Relaxed point defects in Ta (Im-3m)

Each is one defect in a periodic cell, named by the atoms that it adds and removes. Nearby atoms may have rearranged, and its site needn't be the most stable one. Unless it was free, the lattice is the bulk crystal's, which may come from another functional.

One Ta vacancy (Ta53), relaxed in r2SCAN:
53
Lattice="0 0 -9.9145 0 9.9145 0 9.9145 0 0" pbc="T T T"
Ta 1.555 1.555 -8.36
Ta 8.36 1.555 -8.36
Ta 1.555 8.36 -8.36
Ta 8.36 8.36 -8.36
Ta 4.957 4.957 -8.276
Ta 4.957 1.676 -8.238
Ta 1.676 4.957 -8.238
Ta 8.238 4.957 -8.238
Ta 4.957 8.238 -8.238
Ta 3.28 0 -6.635
Ta 6.635 0 -6.635
Ta 0 3.28 -6.635
Ta 3.294 3.294 -6.62
Ta 6.62 3.294 -6.62
Ta 0 6.635 -6.635
Ta 3.294 6.62 -6.62
Ta 6.62 6.62 -6.62
Ta 0 0 -6.519
Ta 4.957 1.638 -4.957
Ta 1.676 1.676 -4.957
Ta 8.238 1.676 -4.957
Ta 1.638 4.957 -4.957
Ta 4.957 4.957 -4.957
Ta 8.276 4.957 -4.957
Ta 1.676 8.238 -4.957
Ta 8.238 8.238 -4.957
Ta 4.957 8.276 -4.957
Ta 0 0 -3.395
Ta 3.28 0 -3.28
Ta 6.635 0 -3.28
Ta 0 3.28 -3.28
Ta 3.294 3.294 -3.294
Ta 6.62 3.294 -3.294
Ta 0 6.635 -3.28
Ta 3.294 6.62 -3.294
Ta 6.62 6.62 -3.294
Ta 4.957 1.676 -1.676
Ta 1.676 4.957 -1.676
Ta 8.238 4.957 -1.676
Ta 4.957 8.238 -1.676
Ta 1.555 1.555 -1.555
Ta 8.36 1.555 -1.555
Ta 4.957 4.957 -1.638
Ta 1.555 8.36 -1.555
Ta 8.36 8.36 -1.555
Ta 3.395 0 0
Ta 6.519 0 0
Ta 3.28 3.28 0
Ta 6.635 3.28 0
Ta 0 3.395 0
Ta 0 6.519 0
Ta 3.28 6.635 0
Ta 6.635 6.635 0
